Relaxed structures from a DFT study of the reaction N-H* + SiMe3(NHSiMe3) → N-SiMe2(NHSiMe3)* + CH4 (first ligand exchange) on β-Si3N4(0001) with 6.0 NH2 and 6.0 NH per nm²

They can include metastable forms, forms that only their symmetry keeps from distorting, and reference structures, such as a clean host or a free molecule. Many lattices were held, and may come from another functional. Learned potentials proposed many of the starting structures, and made any amorphous part.

A slab (6 C, 64 H, 70 N and 47 Si atoms), relaxed in r2SCAN+rVV10 with the first 60 atoms held:
187
Lattice="13.1581 0 0 -6.5791 11.3953 0 0 0 27.5" pbc="T T F"
H 10.907 0.976 6
H 6.859 1.361 6
H 1.971 1.461 6
H 4.328 4.775 6
H 0.28 5.159 6
H 8.55 5.26 6
H -2.251 8.573 6
H 6.859 8.958 6
H 1.971 9.058 6
H 4.546 1.866 6.36
H -0.657 2.727 6.36
H 9.268 3.005 6.359
H -2.033 5.664 6.36
H 5.922 6.525 6.36
H 2.69 6.803 6.359
H 4.546 9.463 6.36
H -0.657 10.323 6.36
H -3.89 10.602 6.359
N 8.772 0 7.197
Si 10.487 0.212 7.197
Si 7.731 1.378 7.197
Si 1.52 2.207 7.197
N -0.203 2.392 7.197
N 4.609 2.426 7.197
N 8.752 2.779 7.197
N 2.193 3.798 7.197
Si 3.908 4.011 7.197
Si 1.152 5.177 7.197
Si 8.099 6.006 7.197
N -1.97 6.225 7.197
N 6.376 6.19 7.197
N 2.173 6.577 7.197
N -4.386 7.597 7.197
Si -2.672 7.809 7.197
Si 7.731 8.975 7.197
Si 1.52 9.804 7.197
N -0.203 9.989 7.197
N 4.609 10.023 7.197
N -4.406 10.375 7.197
N 4.386 0 8.649
N 10.985 1.02 8.649
N 1.97 1.372 8.649
N 6.782 1.406 8.649
Si 5.059 1.591 8.649
Si -1.152 2.42 8.649
Si 9.251 3.586 8.649
N -2.193 3.798 8.649
N 4.406 4.818 8.649
N 0.203 5.205 8.649
N 8.549 5.171 8.649
Si -1.52 5.39 8.649
Si 5.427 6.218 8.649
Si 2.672 7.384 8.649
N 4.386 7.597 8.649
N -2.173 8.617 8.649
N 1.97 8.969 8.649
N 6.782 9.003 8.649
Si 5.059 9.188 8.649
Si -1.152 10.017 8.649
Si -3.908 11.183 8.649
N 8.772 0 10.135
Si 10.494 0.201 10.103
Si 7.738 1.391 10.102
Si 1.505 2.207 10.101
N -0.219 2.391 10.094
N 4.617 2.413 10.093
N 8.76 2.792 10.094
N 2.192 3.798 10.133
Si 3.914 3.998 10.102
Si 1.159 5.189 10.101
Si 8.085 6.006 10.102
N -1.963 6.211 10.094
N 6.361 6.19 10.094
N 2.181 6.59 10.094
N -4.386 7.597 10.132
Si -2.665 7.798 10.102
Si 7.738 8.987 10.101
Si 1.506 9.805 10.102
N -0.219 9.989 10.094
N 4.617 10.01 10.094
N -4.399 10.389 10.094
N 4.386 0 11.647
N 10.994 1 11.56
N 1.95 1.374 11.554
N 6.795 1.421 11.556
Si 5.075 1.588 11.555
Si -1.162 2.409 11.555
Si 9.247 3.599 11.557
N -2.193 3.798 11.646
N 4.411 4.802 11.554
N 0.215 5.222 11.555
N 8.53 5.172 11.556
Si -1.505 5.386 11.555
Si 5.417 6.207 11.555
Si 2.668 7.401 11.554
N 4.387 7.596 11.644
N -2.167 8.6 11.556
N 1.951 8.973 11.557
N 6.793 9.019 11.555
Si 5.072 9.183 11.555
Si -1.163 10.006 11.556
Si -3.912 11.197 11.556
N -0.152 2.437 12.935
N 4.551 2.453 12.932
N 8.76 2.718 12.938
N -2.019 6.25 12.937
N 6.421 6.218 12.937
N 2.179 6.524 12.936
N -0.159 10.019 12.939
N 4.548 10.039 12.937
N -4.402 10.318 12.939
Si 10.475 0.223 13.024
Si 7.721 1.362 13.023
Si 1.542 2.215 13.014
Si 3.896 4.029 13.017
Si 1.145 5.167 13.016
Si 8.115 6.006 13.018
Si -2.683 7.823 13.017
Si 7.722 8.957 13.015
Si 1.534 9.803 13.021
N 2.192 3.804 13.182
N 8.772 7.595 13.179
N 2.191 11.393 13.197
H 4.124 1.822 13.611
H 9.519 2.667 13.62
H -0.48 3.144 13.597
H -2.443 5.617 13.617
H 2.942 6.469 13.613
H 6.086 6.901 13.619
H 4.111 9.403 13.606
H -3.635 10.256 13.611
H -0.494 10.708 13.614
N 10.96 1.124 14.417
N 6.696 1.303 14.408
N 2.111 1.375 14.412
H 11.943 1.369 14.432
N 4.336 4.931 14.424
N 0.139 5.103 14.418
N 8.68 5.171 14.422
N -2.244 8.729 14.421
N 6.708 8.884 14.413
N 2.095 8.958 14.421
H 1.827 0.41 14.512
H 6.011 2.04 14.508
H 8.372 4.215 14.545
H -0.535 5.847 14.539
H 1.798 7.997 14.527
H -1.265 8.948 14.55
H 6.02 9.62 14.505
H 5.316 5.142 14.558
H 10.689 0.729 15.31
H 7.147 1.084 15.284
H 1.997 1.884 15.279
H 3.9 4.614 15.28
H 0.623 4.891 15.281
H 8.605 5.7 15.282
H -2.676 8.419 15.281
H 7.202 8.733 15.283
H 2.008 9.471 15.289
H 8.683 0.061 16.15
H -0.142 2.834 16.19
H -6.17 11.089 16.186
H 4.468 9.413 16.551
C 8.487 0.019 17.228
C -5.899 11.199 17.241
H 1.756 0.003 17.292
C 0.125 2.819 17.252
H 1.196 3.031 17.339
H 10.689 1.773 17.445
H 1.134 10.659 17.4
H 8.071 0.987 17.529
C 4.187 9.404 17.609
H -0.41 3.644 17.736
H 3.449 8.606 17.746
H 7.082 10.237 17.731
N 11.155 0.938 17.782
Si -0.304 1.178 18.037
H 5.071 9.122 18.189
Si 3.483 11.044 18.164
C 0.112 1.217 19.861
H 1.179 1.401 20.024
C 3.109 10.952 19.994
H 2.401 10.147 20.216
H -0.13 0.263 20.341
H 9.252 0.494 20.353
H -0.45 1.999 20.381
H 4.014 10.766 20.58

A slab (6 C, 64 H, 70 N and 47 Si atoms), relaxed in r2SCAN+rVV10 with the first 60 atoms held:
187
Lattice="13.1581 0 0 -6.5791 11.3953 0 0 0 27.5" pbc="T T F"
H 10.907 0.976 6
H 6.859 1.361 6
H 1.971 1.461 6
H 4.328 4.775 6
H 0.28 5.159 6
H 8.55 5.26 6
H -2.251 8.573 6
H 6.859 8.958 6
H 1.971 9.058 6
H 4.546 1.866 6.36
H -0.657 2.727 6.36
H 9.268 3.005 6.359
H -2.033 5.664 6.36
H 5.922 6.525 6.36
H 2.69 6.803 6.359
H 4.546 9.463 6.36
H -0.657 10.323 6.36
H -3.89 10.602 6.359
N 8.772 0 7.197
Si 10.487 0.212 7.197
Si 7.731 1.378 7.197
Si 1.52 2.207 7.197
N -0.203 2.392 7.197
N 4.609 2.426 7.197
N 8.752 2.779 7.197
N 2.193 3.798 7.197
Si 3.908 4.011 7.197
Si 1.152 5.177 7.197
Si 8.099 6.006 7.197
N -1.97 6.225 7.197
N 6.376 6.19 7.197
N 2.173 6.577 7.197
N -4.386 7.597 7.197
Si -2.672 7.809 7.197
Si 7.731 8.975 7.197
Si 1.52 9.804 7.197
N -0.203 9.989 7.197
N 4.609 10.023 7.197
N -4.406 10.375 7.197
N 4.386 0 8.649
N 10.985 1.02 8.649
N 1.97 1.372 8.649
N 6.782 1.406 8.649
Si 5.059 1.591 8.649
Si -1.152 2.42 8.649
Si 9.251 3.586 8.649
N -2.193 3.798 8.649
N 4.406 4.818 8.649
N 0.203 5.205 8.649
N 8.549 5.171 8.649
Si -1.52 5.39 8.649
Si 5.427 6.218 8.649
Si 2.672 7.384 8.649
N 4.386 7.597 8.649
N -2.173 8.617 8.649
N 1.97 8.969 8.649
N 6.782 9.003 8.649
Si 5.059 9.188 8.649
Si -1.152 10.017 8.649
Si -3.908 11.183 8.649
Si 10.493 0.2 10.103
Si 7.739 1.39 10.102
Si 1.505 2.207 10.102
N -0.22 2.393 10.093
N 4.617 2.413 10.093
N 8.761 2.791 10.094
N 2.192 3.799 10.133
Si 3.914 3.998 10.101
Si 1.158 5.189 10.102
Si 8.086 6.006 10.102
N -1.963 6.212 10.094
N 6.361 6.189 10.094
N 2.181 6.59 10.093
N -4.386 7.597 10.132
Si -2.665 7.798 10.102
Si 7.738 8.987 10.101
Si 1.504 9.802 10.107
N -0.219 9.989 10.093
N 4.617 10.009 10.095
N -4.4 10.389 10.093
N 2.194 11.393 10.139
N 4.383 0.001 11.643
N 10.994 1.001 11.558
N 1.946 1.374 11.555
N 6.797 1.423 11.553
Si 5.077 1.586 11.554
Si -1.164 2.412 11.553
Si 9.245 3.601 11.557
N -2.194 3.8 11.646
N 4.413 4.799 11.555
N 0.215 5.224 11.556
N 8.529 5.173 11.557
Si -1.506 5.387 11.556
Si 5.419 6.204 11.555
Si 2.67 7.399 11.552
N 4.388 7.594 11.644
N -2.167 8.6 11.555
N 1.943 8.968 11.566
N 6.794 9.018 11.555
Si 5.075 9.181 11.553
Si -1.165 10.008 11.553
Si -3.913 11.198 11.554
N -0.156 2.439 12.932
N 4.554 2.449 12.931
N 8.756 2.72 12.937
N 6.421 6.22 12.938
N -2.019 6.251 12.938
N 2.201 6.503 12.935
N -0.162 10.036 12.932
N 4.547 10.039 12.933
N -4.402 10.319 12.935
Si 10.481 0.225 13.02
Si 7.717 1.366 13.023
Si 1.536 2.208 13.017
Si 3.898 4.02 13.015
Si 1.145 5.156 13.016
Si 8.116 6.005 13.022
Si -2.682 7.824 13.018
Si 7.725 8.959 13.017
Si 1.527 9.806 13.036
N 8.772 0.001 13.205
N 2.194 3.796 13.182
N 8.771 7.595 13.182
H 4.139 1.814 13.615
H 9.501 2.686 13.633
H -0.487 3.133 13.605
H -2.437 5.617 13.621
H 2.992 6.392 13.575
H 6.084 6.904 13.618
H 4.146 9.401 13.62
H -3.64 10.265 13.613
H -0.505 10.722 13.607
H 1.873 7.913 14.205
N 10.97 1.112 14.42
N 6.698 1.298 14.402
N 2.089 1.369 14.42
H 11.95 1.372 14.431
N 4.337 4.927 14.422
N 0.145 5.1 14.422
N 8.672 5.169 14.427
N -2.237 8.735 14.417
N 1.998 8.908 14.42
N 6.721 8.895 14.422
H 1.787 0.411 14.542
H 5.316 5.144 14.549
H -1.254 8.945 14.534
H 6.021 2.031 14.552
H 8.345 4.222 14.568
H -0.522 5.848 14.555
H 6.071 9.659 14.558
H 10.719 0.656 15.29
H 7.071 0.929 15.266
H 2.029 1.889 15.285
H 3.915 4.596 15.28
H 0.634 4.879 15.28
H 8.622 5.705 15.284
H -2.65 8.414 15.283
H 7.218 8.678 15.277
H 2.238 11.376 15.418
H 4.286 0.01 15.743
Si 2.102 9.2 16.112
H 4.539 8.769 16.338
N 2.173 10.916 16.326
H 9.102 2.614 16.43
H 3.611 7.286 16.549
H 0.525 7.4 16.718
H -0.298 8.964 16.719
C 4.592 0.242 16.763
C 3.63 8.356 16.787
H 4.575 1.324 16.907
H -0.974 11.267 16.927
C 0.63 8.455 16.995
H 7.511 2.363 17.166
C 8.588 2.26 17.331
H 11.529 0.943 17.386
H -2.669 11.165 17.472
Si 9.086 0.5 17.714
H 3.712 8.452 17.875
H 0.725 8.503 18.084
C 10.907 0.496 18.169
H 8.867 2.927 18.153
H 4.689 10.873 18.34
H 0.483 11.158 18.963
H 11.08 1.067 19.087
C 1.554 11.222 19.174
H 1.899 10.221 19.452
H 8.266 0.469 20.05

A slab (6 C, 64 H, 70 N and 47 Si atoms), relaxed in r2SCAN+rVV10 with the first 60 atoms held:
187
Lattice="13.1581 0 0 -6.5791 11.3953 0 0 0 27.5" pbc="T T F"
H 10.907 0.976 6
H 6.859 1.361 6
H 1.971 1.461 6
H 4.328 4.775 6
H 0.28 5.159 6
H 8.55 5.26 6
H -2.251 8.573 6
H 6.859 8.958 6
H 1.971 9.058 6
H 4.546 1.866 6.36
H -0.657 2.727 6.36
H 9.269 3.005 6.359
H -2.033 5.664 6.36
H 5.922 6.525 6.36
H 2.689 6.803 6.359
H 4.546 9.463 6.36
H -0.657 10.323 6.36
H -3.89 10.602 6.359
N 8.772 0 7.197
Si 10.487 0.212 7.197
Si 7.731 1.379 7.197
Si 1.52 2.207 7.197
N -0.203 2.392 7.197
N 4.609 2.426 7.197
N 8.752 2.779 7.197
N 2.193 3.798 7.197
Si 3.908 4.011 7.197
Si 1.152 5.177 7.197
Si 8.099 6.006 7.197
N -1.97 6.225 7.197
N 6.376 6.191 7.197
N 2.173 6.577 7.197
N -4.386 7.597 7.197
Si -2.672 7.809 7.197
Si 7.731 8.975 7.197
Si 1.52 9.804 7.197
N -0.203 9.989 7.197
N 4.609 10.023 7.197
N -4.406 10.375 7.197
N 4.386 0 8.649
N 10.985 1.02 8.649
N 1.97 1.372 8.649
N 6.783 1.406 8.649
Si 5.059 1.591 8.649
Si -1.152 2.42 8.649
Si 9.251 3.586 8.649
N -2.193 3.799 8.649
N 4.406 4.818 8.649
N 0.203 5.205 8.649
N 8.549 5.171 8.649
Si -1.52 5.389 8.649
Si 5.427 6.218 8.649
Si 2.672 7.384 8.649
N 4.386 7.597 8.649
N -2.173 8.617 8.649
N 1.97 8.969 8.649
N 6.782 9.003 8.649
Si 5.059 9.188 8.649
Si -1.152 10.017 8.649
Si -3.908 11.183 8.649
N 8.772 -0.001 10.132
Si 10.493 0.2 10.101
Si 7.739 1.39 10.1
Si 1.506 2.207 10.102
N -0.219 2.391 10.094
N 4.617 2.413 10.093
N 8.76 2.792 10.093
N 2.193 3.798 10.131
Si 3.914 3.998 10.101
Si 1.159 5.189 10.101
Si 8.085 6.007 10.101
N -1.962 6.211 10.094
N 6.36 6.191 10.095
N 2.181 6.591 10.094
N -4.386 7.597 10.132
Si -2.664 7.797 10.101
Si 7.738 8.988 10.101
Si 1.505 9.804 10.102
N -0.219 9.989 10.094
N 4.618 10.01 10.094
N -4.398 10.389 10.094
N 10.99 1.003 11.555
N 1.95 1.374 11.556
N 6.795 1.421 11.553
Si 5.075 1.585 11.553
Si -1.163 2.408 11.556
Si 9.247 3.602 11.554
N -2.193 3.797 11.646
N 4.412 4.799 11.555
N 0.215 5.217 11.555
N 8.531 5.174 11.555
Si -1.504 5.384 11.555
Si 5.415 6.207 11.556
Si 2.666 7.401 11.556
N 4.386 7.598 11.65
N -2.166 8.598 11.556
N 1.949 8.973 11.556
N 6.795 9.019 11.556
Si 5.075 9.185 11.557
Si -1.162 10.004 11.556
Si -3.911 11.197 11.556
N -2.193 11.394 11.645
N -0.159 2.417 12.939
N 4.56 2.448 12.934
N 8.754 2.728 12.936
N -2.018 6.246 12.937
N 6.422 6.221 12.937
N 2.18 6.515 12.935
N -0.159 10.021 12.939
N 4.561 10.051 12.939
N -4.4 10.319 12.938
Si 10.474 0.229 13.016
Si 7.723 1.367 13.015
Si 1.536 2.206 13.019
Si 3.897 4.02 13.015
Si 1.145 5.157 13.017
Si 8.116 6.007 13.017
Si -2.68 7.82 13.017
Si 7.727 8.958 13.016
Si 1.537 9.809 13.021
N 8.77 0.004 13.181
N 2.193 3.795 13.181
N -4.385 7.595 13.181
H 4.138 1.814 13.616
H 9.515 2.678 13.615
H -0.496 3.099 13.621
H -2.439 5.613 13.618
H 2.95 6.448 13.604
H 6.088 6.907 13.616
H 4.111 9.418 13.604
H -3.64 10.271 13.619
H -0.497 10.71 13.612
N 10.908 1.135 14.424
N 6.719 1.302 14.417
N 2.101 1.374 14.425
N 4.337 4.926 14.415
N 0.143 5.092 14.425
N 8.674 5.173 14.426
N -2.234 8.718 14.426
N 6.717 8.888 14.417
N 2.108 8.967 14.404
H 6.045 2.044 14.55
H 8.364 4.218 14.549
H 5.312 5.156 14.549
H -0.529 5.838 14.549
H 1.855 7.993 14.497
H -1.251 8.919 14.547
H 6.038 9.63 14.526
H 1.794 0.419 14.557
H 11.887 1.34 14.575
H 10.452 0.83 15.273
H 7.199 1.07 15.276
H 2.036 1.908 15.282
H 3.897 4.633 15.277
H 0.64 4.897 15.284
H 8.587 5.705 15.282
H -2.649 8.378 15.284
H 7.208 8.707 15.283
H 2.135 9.444 15.299
H 4.168 7.817 15.675
H -0.231 10.361 16.069
H 0.764 7.329 16.443
H 5.193 10.635 16.492
C 4.175 7.517 16.726
H 3.383 6.773 16.86
H 5.13 7.016 16.921
C -0.39 10.36 17.151
H -1.428 10.061 17.329
H 6.284 0 17.499
C 0.577 7.462 17.512
C 5.269 10.262 17.52
N 2.42 9.751 17.627
H 6.275 9.847 17.642
H 2.506 10.761 17.576
H -0.452 7.143 17.712
Si 3.962 8.972 17.87
Si 0.809 9.239 18.039
H 1.237 6.782 18.061
H 5.186 11.119 18.196
C 4.14 8.359 19.631
H 5.129 7.918 19.794
H 3.4 7.585 19.862
C 0.484 9.362 19.879
H -0.544 9.071 20.12
H 0.629 10.386 20.239
H 4.009 9.168 20.357
H 1.155 8.716 20.452

A slab (6 C, 64 H, 70 N and 47 Si atoms), relaxed in r2SCAN+rVV10 with the first 60 atoms held:
187
Lattice="13.1581 0 0 -6.5791 11.3953 0 0 0 27.5" pbc="T T F"
H 10.907 0.976 6
H 6.859 1.361 6
H 1.971 1.461 6
H 4.328 4.775 6
H 0.28 5.159 6
H 8.55 5.26 6
H -2.251 8.573 6
H 6.859 8.958 6
H 1.971 9.058 6
H 4.546 1.866 6.36
H -0.657 2.727 6.36
H 9.269 3.005 6.359
H -2.033 5.664 6.36
H 5.922 6.525 6.36
H 2.689 6.803 6.359
H 4.546 9.463 6.36
H -0.657 10.323 6.36
H -3.89 10.602 6.359
N 8.772 0 7.197
Si 10.487 0.212 7.197
Si 7.731 1.379 7.197
Si 1.52 2.207 7.197
N -0.203 2.392 7.197
N 4.609 2.426 7.197
N 8.752 2.779 7.197
N 2.193 3.798 7.197
Si 3.908 4.011 7.197
Si 1.152 5.177 7.197
Si 8.099 6.006 7.197
N -1.97 6.225 7.197
N 6.376 6.191 7.197
N 2.173 6.577 7.197
N -4.386 7.597 7.197
Si -2.672 7.809 7.197
Si 7.731 8.975 7.197
Si 1.52 9.804 7.197
N -0.203 9.989 7.197
N 4.609 10.023 7.197
N -4.406 10.375 7.197
N 4.386 0 8.649
N 10.985 1.02 8.649
N 1.97 1.372 8.649
N 6.783 1.406 8.649
Si 5.059 1.591 8.649
Si -1.152 2.42 8.649
Si 9.251 3.586 8.649
N -2.193 3.799 8.649
N 4.406 4.818 8.649
N 0.203 5.205 8.649
N 8.549 5.171 8.649
Si -1.52 5.389 8.649
Si 5.427 6.218 8.649
Si 2.672 7.384 8.649
N 4.386 7.597 8.649
N -2.173 8.617 8.649
N 1.97 8.969 8.649
N 6.782 9.003 8.649
Si 5.059 9.188 8.649
Si -1.152 10.017 8.649
Si -3.908 11.183 8.649
N 8.773 0 10.132
Si 10.494 0.2 10.102
Si 7.739 1.39 10.101
Si 1.505 2.208 10.101
N -0.219 2.392 10.094
N 4.617 2.413 10.094
N 8.76 2.792 10.094
N 2.193 3.798 10.132
Si 3.914 3.999 10.101
Si 1.159 5.189 10.101
Si 8.085 6.007 10.101
N -1.962 6.211 10.094
N 6.36 6.19 10.094
N 2.181 6.59 10.093
N -4.386 7.597 10.133
Si -2.664 7.797 10.102
Si 7.738 8.987 10.102
Si 1.506 9.805 10.101
N -0.219 9.989 10.093
N 4.618 10.01 10.095
N -4.399 10.39 10.094
N 4.386 0 11.648
N 10.993 1.002 11.556
N 1.95 1.376 11.554
N 6.795 1.42 11.554
Si 5.075 1.588 11.556
Si -1.163 2.409 11.556
Si 9.247 3.602 11.554
N -2.193 3.8 11.647
N 4.412 4.801 11.555
N 0.215 5.219 11.556
N 8.53 5.174 11.554
Si -1.504 5.387 11.556
Si 5.416 6.207 11.555
Si 2.668 7.399 11.554
N 4.386 7.597 11.646
N -2.166 8.598 11.555
N 1.954 8.972 11.554
N 6.795 9.017 11.556
Si 5.075 9.183 11.556
Si -1.164 10.005 11.555
Si -3.913 11.199 11.556
N -0.159 2.421 12.938
N 4.563 2.452 12.939
N 8.758 2.72 12.934
N 6.422 6.221 12.937
N -2.02 6.251 12.939
N 2.176 6.523 12.936
N -0.152 10.026 12.932
N 4.563 10.047 12.939
N -4.403 10.321 12.938
Si 10.479 0.226 13.019
Si 7.727 1.361 13.014
Si 1.535 2.211 13.015
Si 3.898 4.026 13.017
Si 1.145 5.162 13.018
Si 8.116 6.006 13.017
Si -2.683 7.826 13.021
Si 7.724 8.959 13.018
Si 1.541 9.806 13.016
N 8.775 -0.001 13.181
N 2.193 3.799 13.179
N 8.771 7.596 13.188
H 4.132 1.819 13.615
H 9.519 2.67 13.614
H -0.495 3.107 13.617
H -2.446 5.614 13.613
H 2.936 6.474 13.617
H 6.083 6.9 13.62
H 4.139 9.414 13.619
H -3.632 10.254 13.606
H -0.481 10.72 13.605
N 10.914 1.128 14.428
N 6.723 1.287 14.419
N 2.104 1.377 14.415
N 4.337 4.931 14.422
N 0.143 5.091 14.422
N 8.675 5.158 14.413
N -2.232 8.752 14.4
N 6.723 8.892 14.428
N 2.097 8.97 14.422
H 1.81 0.419 14.548
H 8.371 4.199 14.52
H 1.786 8.015 14.545
H -1.252 8.987 14.486
H 11.894 1.34 14.562
H 6.043 2.024 14.552
H 5.317 5.138 14.556
H -0.53 5.832 14.559
H 6.049 9.635 14.557
H 10.484 0.795 15.282
H 7.21 1.065 15.277
H 2.072 1.907 15.275
H 3.899 4.622 15.28
H 0.627 4.868 15.282
H 8.601 5.669 15.281
H -2.643 8.511 15.296
H 7.226 8.69 15.282
H 2.015 9.497 15.282
H -2.244 11.255 15.802
H -2.366 6.154 15.984
H -0.192 8.886 16.506
H 7.748 6.931 16.786
C 4.31 0.1 16.869
H 5.034 0.903 17.047
C -2.125 6.106 17.05
H 3.318 0.505 17.096
H -1.087 6.434 17.168
H -2.176 5.053 17.348
H -4.037 9.25 17.372
C -0.24 9.263 17.532
N -3.151 8.831 17.628
H 0.548 10.015 17.652
C 8.097 6.663 17.789
H 7.956 5.584 17.905
Si -1.908 10.01 17.934
Si -3.278 7.158 18.076
H 0.007 8.434 18.204
H 7.432 7.158 18.504
C -1.885 10.544 19.729
C -2.836 6.898 19.876
H -1.103 11.291 19.905
H -2.84 10.991 20.022
H -1.786 7.145 20.067
H -2.98 5.853 20.166
H -1.695 9.702 20.401
H -3.448 7.52 20.536

A slab (6 C, 64 H, 70 N and 47 Si atoms), relaxed in r2SCAN+rVV10 with the first 60 atoms held:
187
Lattice="13.1581 0 0 -6.5791 11.3953 0 0 0 27.5" pbc="T T F"
H 10.907 0.976 6
H 6.859 1.361 6
H 1.971 1.461 6
H 4.328 4.775 6
H 0.28 5.159 6
H 8.55 5.26 6
H -2.251 8.573 6
H 6.859 8.958 6
H 1.971 9.058 6
H 4.546 1.866 6.36
H -0.657 2.727 6.36
H 9.269 3.005 6.359
H -2.033 5.664 6.36
H 5.922 6.525 6.36
H 2.689 6.803 6.359
H 4.546 9.463 6.36
H -0.657 10.323 6.36
H -3.89 10.602 6.359
N 8.772 0 7.197
Si 10.487 0.212 7.197
Si 7.731 1.379 7.197
Si 1.52 2.207 7.197
N -0.203 2.392 7.197
N 4.609 2.426 7.197
N 8.752 2.779 7.197
N 2.193 3.798 7.197
Si 3.908 4.011 7.197
Si 1.152 5.177 7.197
Si 8.099 6.006 7.197
N -1.97 6.225 7.197
N 6.376 6.191 7.197
N 2.173 6.577 7.197
N -4.386 7.597 7.197
Si -2.672 7.809 7.197
Si 7.731 8.975 7.197
Si 1.52 9.804 7.197
N -0.203 9.989 7.197
N 4.609 10.023 7.197
N -4.406 10.375 7.197
N 4.386 0 8.649
N 10.985 1.02 8.649
N 1.97 1.372 8.649
N 6.783 1.406 8.649
Si 5.059 1.591 8.649
Si -1.152 2.42 8.649
Si 9.251 3.586 8.649
N -2.193 3.799 8.649
N 4.406 4.818 8.649
N 0.203 5.205 8.649
N 8.549 5.171 8.649
Si -1.52 5.389 8.649
Si 5.427 6.218 8.649
Si 2.672 7.384 8.649
N 4.386 7.597 8.649
N -2.173 8.617 8.649
N 1.97 8.969 8.649
N 6.782 9.003 8.649
Si 5.059 9.188 8.649
Si -1.152 10.017 8.649
Si -3.908 11.183 8.649
N 8.772 -0.001 10.133
Si 10.493 0.2 10.101
Si 7.738 1.39 10.101
Si 1.505 2.207 10.102
N -0.219 2.391 10.094
N 4.617 2.413 10.094
N 8.76 2.791 10.093
N 2.192 3.798 10.132
Si 3.914 3.998 10.101
Si 1.159 5.189 10.101
Si 8.085 6.007 10.101
N -1.962 6.211 10.094
N 6.36 6.19 10.095
N 2.181 6.59 10.093
N -4.385 7.597 10.132
Si -2.664 7.798 10.102
Si 7.739 8.987 10.1
Si 1.505 9.804 10.101
N -0.219 9.989 10.094
N 4.618 10.01 10.094
N -4.397 10.388 10.094
N 10.989 1.003 11.555
N 1.951 1.373 11.555
N 6.795 1.42 11.555
Si 5.075 1.586 11.554
Si -1.164 2.408 11.555
Si 9.246 3.601 11.554
N -2.194 3.798 11.646
N 4.41 4.801 11.555
N 0.213 5.218 11.555
N 8.529 5.173 11.555
Si -1.506 5.385 11.556
Si 5.415 6.208 11.556
Si 2.668 7.4 11.554
N 4.386 7.599 11.65
N -2.165 8.598 11.556
N 1.951 8.972 11.554
N 6.795 9.016 11.553
Si 5.076 9.187 11.556
Si -1.16 10.004 11.558
Si -3.91 11.196 11.556
N -2.191 11.394 11.648
N -0.159 2.418 12.937
N 4.553 2.449 12.934
N 8.756 2.724 12.936
N -2.019 6.248 12.939
N 6.42 6.217 12.939
N 2.18 6.513 12.931
N -0.153 10.019 12.942
N 4.566 10.055 12.938
N -4.402 10.319 12.937
Si 10.477 0.232 13.021
Si 7.722 1.365 13.019
Si 1.534 2.205 13.017
Si 3.893 4.023 13.014
Si 1.142 5.157 13.016
Si 8.115 6.004 13.018
Si -2.684 7.822 13.016
Si 7.726 8.957 13.014
Si 1.544 9.806 13.019
N 8.772 0.002 13.191
N 2.189 3.795 13.182
N 8.771 7.593 13.178
H 4.127 1.815 13.612
H 9.516 2.676 13.615
H -0.5 3.095 13.62
H -2.445 5.614 13.617
H 2.947 6.451 13.603
H 6.088 6.906 13.616
H 4.136 9.417 13.61
H -3.642 10.265 13.617
H -0.482 10.714 13.615
N 10.909 1.142 14.423
N 6.708 1.308 14.415
N 2.096 1.371 14.424
N 4.334 4.926 14.421
N 0.142 5.094 14.425
N 8.676 5.172 14.425
N -2.245 8.734 14.415
N 2.13 8.947 14.393
N 6.719 8.887 14.416
H 1.79 0.415 14.547
H 6.027 2.05 14.51
H 5.317 5.132 14.547
H 1.846 7.983 14.5
H -1.268 8.978 14.51
H 6.06 9.643 14.543
H 11.889 1.339 14.577
H 8.366 4.218 14.555
H -0.534 5.834 14.556
H 10.448 0.856 15.277
H 7.192 1.135 15.286
H 2.018 1.9 15.282
H 3.918 4.588 15.279
H 0.629 4.871 15.283
H 8.601 5.706 15.282
H -2.622 8.384 15.287
H 7.209 8.677 15.276
H 2.181 9.433 15.277
H 4.999 7.168 16.056
H -0.046 8.481 16.334
H 4.763 10.307 16.259
H 1.744 11.144 16.357
C 5.195 7.137 17.132
H 2.445 7.67 17.133
H 6.281 7.139 17.273
C 5.051 10.193 17.309
C -0.173 8.628 17.412
H 6.144 10.24 17.362
C 1.536 11.174 17.432
H 4.818 6.185 17.521
H 7.202 0.366 17.581
H -1.071 9.235 17.559
N 2.69 8.449 17.733
H 8.936 0.321 17.913
H -0.351 7.648 17.866
H 4.663 11.059 17.855
Si 4.398 8.581 18.002
Si 1.336 9.447 18.145
C 4.791 8.531 19.831
H 5.871 8.583 20.001
C 1.149 9.622 19.996
H 0.256 10.204 20.244
H 4.421 7.609 20.289
H 4.337 9.37 20.366
H 2.006 10.135 20.442
H 1.061 8.645 20.479
